Relaxed structures from a DFT study of CH3CHCH2 adsorbed on Si-terminated IrSi(011) (axes b < a < c)

They can include metastable forms and reference structures, such as a clean host or a free molecule. Learned potentials proposed many of the starting structures, and made any amorphous part.

A slab (C3H6Ir48Si48), relaxed in rev-vdW-DF2 with the first 48 atoms held:
105
Lattice="13.176 0 0 -5.5698 11.9409 0 0 0 25" pbc="T T F"
Si 6.923 2.416 6
Si -0.296 2.818 6
Si 2.237 5.401 6
Si 8.194 5.803 6
Si -2.449 8.386 6
Si 3.507 8.788 6
Si 6.04 11.371 6
Si -1.179 11.774 6
Ir 0.398 0.6 6.788
Ir 4.62 2.107 6.788
Ir 8.888 3.585 6.788
Ir -0.066 5.092 6.788
Ir 4.201 6.571 6.788
Ir 8.423 8.078 6.788
Ir -0.485 9.556 6.788
Ir 3.737 11.063 6.788
Ir 6.696 0.194 7.05
Ir 10.963 1.672 7.05
Ir 2.009 3.179 7.05
Ir 6.277 4.657 7.05
Ir -2.677 6.164 7.05
Ir 1.59 7.643 7.05
Ir 5.812 9.15 7.05
Ir -3.096 10.628 7.05
Si 2.703 0.961 7.837
Si 8.66 1.364 7.837
Si 11.193 3.947 7.837
Si 3.973 4.349 7.837
Si 6.506 6.932 7.837
Si -0.713 7.334 7.837
Si 1.82 9.917 7.837
Si 7.777 10.319 7.837
Si 12.434 0.724 8.916
Si 5.215 1.126 8.916
Si 7.747 3.709 8.916
Si 0.528 4.111 8.916
Si 3.061 6.694 8.916
Si 9.018 7.096 8.916
Si -1.625 9.68 8.916
Si 4.331 10.082 8.916
Ir 10.131 0.415 9.704
Ir 1.222 1.894 9.704
Ir 5.444 3.401 9.704
Ir 9.712 4.879 9.704
Ir 0.758 6.386 9.704
Ir 5.025 7.864 9.704
Ir -3.929 9.371 9.704
Ir 0.339 10.849 9.704
Ir 7.519 1.496 9.906
Ir -1.377 2.971 9.9
Ir 2.836 4.488 9.911
Ir 7.12 5.961 9.902
Ir 2.431 8.945 9.908
Ir 6.641 10.456 9.914
Ir -2.258 11.931 9.909
Ir -1.85 7.468 9.965
Si 3.512 2.269 10.742
Si 9.507 2.655 10.722
Si -1.194 5.253 10.745
Si 4.822 5.639 10.728
Si 7.318 8.238 10.738
Si 0.153 8.624 10.725
Si -4.551 11.606 10.739
Si 2.631 11.225 10.752
Si 0.108 2.138 11.87
Si 6.136 2.485 11.875
Si 8.674 5.098 11.907
Si 1.455 5.477 11.875
Si 3.917 8.116 11.881
Si -3.228 8.462 11.876
Si -0.769 11.101 11.883
Si 5.257 11.439 11.884
Ir 10.972 1.838 12.54
Ir 6.313 4.832 12.55
Ir 6.854 0.281 12.597
Ir 2.159 3.272 12.579
Ir 1.617 7.81 12.583
Ir 5.967 9.236 12.597
Ir -3.076 10.805 12.585
Ir 4.201 1.349 12.809
Ir 8.371 2.865 12.75
Ir -0.517 4.314 12.77
Ir 3.697 5.859 12.791
Ir -2.581 6.282 12.776
Ir 7.996 7.32 12.795
Ir -0.984 8.844 12.762
Ir 3.321 10.301 12.815
Ir 7.496 11.839 12.798
Si 9.11 0.65 13.423
Si 1.865 1.059 13.407
Si 4.425 3.633 13.402
Si -0.252 6.588 13.387
Si 5.665 7.016 13.402
Si 8.214 9.605 13.405
Si 0.979 10.004 13.407
Si 10.367 3.948 13.633
C 10.011 6.129 14.899
H 8.916 6.296 14.879
C 10.251 4.682 15.363
H -2.676 8.205 15.399
C -2.528 7.184 15.785
H -1.942 4.583 15.855
H -1.443 7.018 15.893
H 9.473 4.29 16.036
H -2.969 7.129 16.799

A slab (C3H6Ir48Si48), relaxed in rev-vdW-DF2 with the first 48 atoms held:
105
Lattice="13.176 0 0 -5.5698 11.9409 0 0 0 25" pbc="T T F"
Si 6.923 2.416 6
Si -0.296 2.818 6
Si 2.237 5.401 6
Si 8.194 5.803 6
Si -2.449 8.386 6
Si 3.507 8.788 6
Si 6.04 11.371 6
Si -1.179 11.774 6
Ir 0.398 0.6 6.788
Ir 4.62 2.107 6.788
Ir 8.888 3.585 6.788
Ir -0.066 5.092 6.788
Ir 4.201 6.571 6.788
Ir 8.423 8.078 6.788
Ir -0.485 9.556 6.788
Ir 3.737 11.063 6.788
Ir 6.696 0.194 7.05
Ir 10.963 1.672 7.05
Ir 2.009 3.179 7.05
Ir 6.277 4.657 7.05
Ir -2.677 6.164 7.05
Ir 1.59 7.643 7.05
Ir 5.812 9.15 7.05
Ir -3.096 10.628 7.05
Si 2.703 0.961 7.837
Si 8.66 1.364 7.837
Si 11.193 3.947 7.837
Si 3.973 4.349 7.837
Si 6.506 6.932 7.837
Si -0.713 7.334 7.837
Si 1.82 9.917 7.837
Si 7.777 10.319 7.837
Si 12.434 0.724 8.916
Si 5.215 1.126 8.916
Si 7.747 3.709 8.916
Si 0.528 4.111 8.916
Si 3.061 6.694 8.916
Si 9.018 7.096 8.916
Si -1.625 9.68 8.916
Si 4.331 10.082 8.916
Ir 10.131 0.415 9.704
Ir 1.222 1.894 9.704
Ir 5.444 3.401 9.704
Ir 9.712 4.879 9.704
Ir 0.758 6.386 9.704
Ir 5.025 7.864 9.704
Ir -3.929 9.371 9.704
Ir 0.339 10.849 9.704
Ir 7.521 1.499 9.907
Ir -1.38 2.969 9.911
Ir 7.123 5.958 9.898
Ir -1.855 7.469 9.903
Ir 2.428 8.939 9.9
Ir 6.64 10.462 9.897
Ir -2.265 11.927 9.911
Ir 2.867 4.526 9.981
Si 3.516 2.263 10.734
Si 9.505 2.641 10.732
Si -1.184 5.249 10.727
Si 4.857 5.653 10.731
Si 7.315 8.244 10.71
Si 0.115 8.629 10.72
Si 2.629 11.22 10.721
Si -4.556 11.598 10.744
Si 0.075 2.099 11.886
Si 6.117 2.458 11.878
Si 8.569 5.071 11.866
Si 1.381 5.413 11.865
Si 3.919 8.024 11.908
Si -3.25 8.451 11.878
Si -0.802 11.073 11.882
Si 5.239 11.421 11.872
Ir 6.243 4.82 12.524
Ir 1.555 7.78 12.513
Ir 5.953 9.195 12.517
Ir 6.841 0.244 12.562
Ir 10.95 1.812 12.588
Ir 2.124 3.2 12.563
Ir -2.554 6.223 12.551
Ir -3.105 10.775 12.597
Ir 7.985 7.259 12.735
Ir 4.185 1.315 12.793
Ir 8.347 2.842 12.78
Ir -0.53 4.293 12.794
Ir 3.553 5.785 12.808
Ir -1.023 8.828 12.79
Ir 3.303 10.241 12.764
Ir 7.464 11.794 12.791
Si 9.082 0.588 13.407
Si 1.832 1.015 13.42
Si 4.405 3.594 13.409
Si 10.314 4.01 13.411
Si -0.322 6.585 13.398
Si 8.175 9.54 13.407
Si 0.968 9.976 13.383
Si 5.732 6.975 13.561
H 3.015 7.496 14.803
C 3.576 6.554 14.877
C 5.009 6.859 15.295
H 1.828 5.327 15.384
C 2.83 5.576 15.767
H 5.481 6.001 15.804
H 3.384 4.634 15.902
H 5.111 7.759 15.92
H 2.712 6.037 16.767

A slab (C3H6Ir48Si48), relaxed in rev-vdW-DF2 with the first 48 atoms held:
105
Lattice="13.176 0 0 -5.5698 11.9409 0 0 0 25" pbc="T T F"
Si 6.923 2.416 6
Si -0.296 2.818 6
Si 2.237 5.401 6
Si 8.194 5.803 6
Si -2.449 8.386 6
Si 3.507 8.788 6
Si 6.04 11.371 6
Si -1.179 11.774 6
Ir 0.398 0.6 6.788
Ir 4.62 2.107 6.788
Ir 8.888 3.585 6.788
Ir -0.066 5.092 6.788
Ir 4.201 6.571 6.788
Ir 8.423 8.078 6.788
Ir -0.485 9.556 6.788
Ir 3.737 11.063 6.788
Ir 6.696 0.194 7.05
Ir 10.963 1.672 7.05
Ir 2.009 3.179 7.05
Ir 6.277 4.657 7.05
Ir -2.677 6.164 7.05
Ir 1.59 7.643 7.05
Ir 5.812 9.15 7.05
Ir -3.096 10.628 7.05
Si 2.703 0.961 7.837
Si 8.66 1.364 7.837
Si 11.193 3.947 7.837
Si 3.973 4.349 7.837
Si 6.506 6.932 7.837
Si -0.713 7.334 7.837
Si 1.82 9.917 7.837
Si 7.777 10.319 7.837
Si 12.434 0.724 8.916
Si 5.215 1.126 8.916
Si 7.747 3.709 8.916
Si 0.528 4.111 8.916
Si 3.061 6.694 8.916
Si 9.018 7.096 8.916
Si -1.625 9.68 8.916
Si 4.331 10.082 8.916
Ir 10.131 0.415 9.704
Ir 1.222 1.894 9.704
Ir 5.444 3.401 9.704
Ir 9.712 4.879 9.704
Ir 0.758 6.386 9.704
Ir 5.025 7.864 9.704
Ir -3.929 9.371 9.704
Ir 0.339 10.849 9.704
Ir 7.521 1.498 9.908
Ir -1.376 2.972 9.901
Ir 2.836 4.488 9.911
Ir 7.119 5.96 9.902
Ir 2.43 8.945 9.909
Ir 6.642 10.456 9.914
Ir -2.258 11.931 9.911
Ir -1.848 7.471 9.962
Si 3.512 2.27 10.742
Si 9.508 2.655 10.723
Si -1.19 5.255 10.741
Si 4.822 5.639 10.729
Si 7.318 8.238 10.739
Si 0.153 8.623 10.732
Si -4.55 11.605 10.74
Si 2.632 11.224 10.752
Si 0.109 2.135 11.87
Si 6.135 2.484 11.875
Si 8.664 5.093 11.903
Si 1.452 5.479 11.877
Si 3.917 8.117 11.882
Si -3.228 8.469 11.873
Si -0.769 11.099 11.885
Si 5.257 11.439 11.886
Ir 10.972 1.837 12.54
Ir 6.855 0.28 12.596
Ir 2.16 3.272 12.578
Ir 6.311 4.832 12.553
Ir 1.617 7.809 12.59
Ir 5.967 9.236 12.599
Ir -3.074 10.806 12.59
Ir -2.586 6.28 12.734
Ir 4.201 1.349 12.808
Ir 8.369 2.863 12.751
Ir -0.516 4.311 12.762
Ir 3.696 5.859 12.792
Ir 7.997 7.322 12.795
Ir -0.985 8.842 12.773
Ir 3.321 10.3 12.817
Ir 7.497 11.838 12.8
Si 9.11 0.65 13.426
Si 1.865 1.06 13.408
Si 4.423 3.633 13.403
Si -0.258 6.586 13.395
Si 5.665 7.016 13.402
Si 8.216 9.606 13.407
Si 0.979 10.004 13.409
Si 10.373 3.953 13.628
C 9.99 6.127 14.841
H 8.906 6.34 14.903
C 10.246 4.703 15.362
H -2.657 6.922 15.385
H -1.912 4.648 15.79
H 8.205 4.171 15.895
C 9.211 4.172 16.346
H 9.443 3.139 16.647
H 9.175 4.791 17.257

A slab (C3H6Ir48Si48), relaxed in rev-vdW-DF2 with the first 48 atoms held:
105
Lattice="13.176 0 0 -5.5698 11.9409 0 0 0 25" pbc="T T F"
Si 6.923 2.416 6
Si -0.296 2.818 6
Si 2.237 5.401 6
Si 8.194 5.803 6
Si -2.449 8.386 6
Si 3.507 8.788 6
Si 6.04 11.371 6
Si -1.179 11.774 6
Ir 0.398 0.6 6.788
Ir 4.62 2.107 6.788
Ir 8.888 3.585 6.788
Ir -0.066 5.092 6.788
Ir 4.201 6.571 6.788
Ir 8.423 8.078 6.788
Ir -0.485 9.556 6.788
Ir 3.737 11.063 6.788
Ir 6.696 0.194 7.05
Ir 10.963 1.672 7.05
Ir 2.009 3.179 7.05
Ir 6.277 4.657 7.05
Ir -2.677 6.164 7.05
Ir 1.59 7.643 7.05
Ir 5.812 9.15 7.05
Ir -3.096 10.628 7.05
Si 2.703 0.961 7.837
Si 8.66 1.364 7.837
Si 11.193 3.947 7.837
Si 3.973 4.349 7.837
Si 6.506 6.932 7.837
Si -0.713 7.334 7.837
Si 1.82 9.917 7.837
Si 7.777 10.319 7.837
Si 12.434 0.724 8.916
Si 5.215 1.126 8.916
Si 7.747 3.709 8.916
Si 0.528 4.111 8.916
Si 3.061 6.694 8.916
Si 9.018 7.096 8.916
Si -1.625 9.68 8.916
Si 4.331 10.082 8.916
Ir 10.131 0.415 9.704
Ir 1.222 1.894 9.704
Ir 5.444 3.401 9.704
Ir 9.712 4.879 9.704
Ir 0.758 6.386 9.704
Ir 5.025 7.864 9.704
Ir -3.929 9.371 9.704
Ir 0.339 10.849 9.704
Ir 7.519 1.499 9.91
Ir -1.378 2.968 9.904
Ir 2.836 4.482 9.912
Ir -1.856 7.471 9.899
Ir 2.424 8.941 9.908
Ir 6.633 10.467 9.896
Ir -2.258 11.932 9.897
Ir 7.133 6.003 9.984
Si 3.506 2.267 10.742
Si 9.501 2.637 10.73
Si -1.158 5.243 10.718
Si 4.812 5.631 10.744
Si 7.317 8.285 10.723
Si 0.124 8.618 10.722
Si 2.62 11.224 10.73
Si -4.553 11.607 10.71
Si 0.1 2.117 11.879
Si 6.115 2.456 11.888
Si 8.564 5.026 11.865
Si 1.444 5.445 11.883
Si 3.884 8.071 11.878
Si -3.316 8.434 11.902
Si -0.798 11.067 11.871
Si 5.217 11.403 11.865
Ir -2.538 6.187 12.504
Ir 5.968 9.185 12.512
Ir -3.118 10.77 12.513
Ir 6.825 0.243 12.584
Ir 10.963 1.808 12.555
Ir 2.144 3.23 12.595
Ir 6.248 4.774 12.59
Ir 1.572 7.795 12.563
Ir 7.447 11.794 12.736
Ir 4.169 1.301 12.789
Ir 8.359 2.826 12.799
Ir -0.5 4.296 12.79
Ir 3.666 5.842 12.798
Ir 7.986 7.156 12.784
Ir -1.049 8.814 12.766
Ir 3.289 10.258 12.777
Si 9.087 0.592 13.41
Si 1.829 0.988 13.408
Si 4.387 3.58 13.421
Si 10.348 3.983 13.401
Si -0.302 6.585 13.381
Si 5.641 7.008 13.422
Si 0.937 9.973 13.405
Si 8.136 9.626 13.56
C 8.671 7.5 14.828
H 9.756 7.326 14.857
C 8.345 8.907 15.305
H 8.158 6.683 15.358
H 7.33 8.938 15.741
H -2.811 9.57 15.763
C -3.804 9.536 16.238
H -4.083 10.568 16.501
H -3.716 8.959 17.174
